Relaxed structures from a DFT study of gaseous ReMe; name: methylrhenium

They can include metastable forms and fragments. An ion may have rearranged or come apart. Learned potentials proposed many of the starting structures.

The neutral form of ReMe (1 C, 3 H and 1 Re atoms, quintet), relaxed in ωB97X-D3(BJ):
5
pbc="F F F"
Re -0.745 0.486 -1.628
C 0.075 -0.049 0.164
H 0.157 -1.141 0.221
H 1.073 0.394 0.261
H -0.561 0.309 0.982

The cation of ReMe (1 C, 3 H and 1 Re atoms, charge +1, sextet), relaxed in ωB97X-D3(BJ):
5
pbc="F F F"
Re -0.856 -0.278 1.616
C 0.089 0.029 -0.168
H -0.555 -0.324 -0.982
H 1.034 -0.527 -0.176
H 0.288 1.1 -0.291

The anion of ReMe (1 C, 3 H and 1 Re atoms, charge -1, sextet), relaxed in ωB97X-D3(BJ):
5
pbc="F F F"
Re 1.691 0.291 1.008
C -0.167 -0.029 -0.1
H -1.047 0.236 0.507
H -0.2 0.583 -1.014
H -0.278 -1.081 -0.402
